Relaxed point defects in LaAg7Zn5 (Imm2)

Each is one defect in a periodic cell, named by the atoms that it adds and removes. Nearby atoms may have rearranged, and its site needn't be the most stable one. Unless it was free, the lattice is the bulk crystal's, which may come from another functional.

One interstitial H atom (Ag21HLa3Zn15), relaxed in r2SCAN with the lattice free:
40
Lattice="0 -9.3974 -0.0172 0 0.0174 9.3747 -7.7666 4.69 -4.6787" pbc="T T T"
Ag -7.765 -1.458 -4.657
La -7.765 4.662 -4.626
H -7.765 2.67 -3.396
Zn -5.163 -4.709 -2.53
Zn -6.469 -2.414 -2.316
Zn -3.884 -2.389 -2.322
Zn -6.398 2.317 -2.229
Ag -7.765 -0.047 -2.061
Ag -2.584 -4.702 -1.452
Ag -7.765 -4.686 -1.381
Ag -2.59 -7.377 0.031
Ag -5.165 -6.093 0.015
Ag -5.188 -3.303 0.012
Ag -2.611 -2.047 0.035
La -5.177 -0.005 -0.016
Ag -7.765 2.019 0.045
Ag -7.765 -2.034 0.062
Ag -2.578 -4.705 1.375
Ag -7.765 4.688 1.447
Zn -7.765 -0.002 2.131
Zn -2.599 -0.002 2.166
Zn -1.294 -7.104 2.363
Zn -1.365 -2.373 2.449
Zn -6.473 -2.328 2.381
Zn -3.909 -2.307 2.353
Zn -6.46 2.33 2.354
Zn -3.879 2.318 2.374
Ag -5.173 -4.7 2.618
Ag -5.179 0.006 3.244
Ag -7.765 1.309 4.564
La -2.586 -4.695 4.662
Ag -5.172 -2.669 4.727
Ag -2.597 -1.385 4.711
Ag -2.574 1.405 4.708
Ag -5.152 2.661 4.731
Ag -5.185 0.002 6.071
Zn -3.854 -6.997 7.031
Zn -1.302 -2.36 7.033
Zn -1.29 -7.018 7.06
Ag -2.59 0.007 7.314
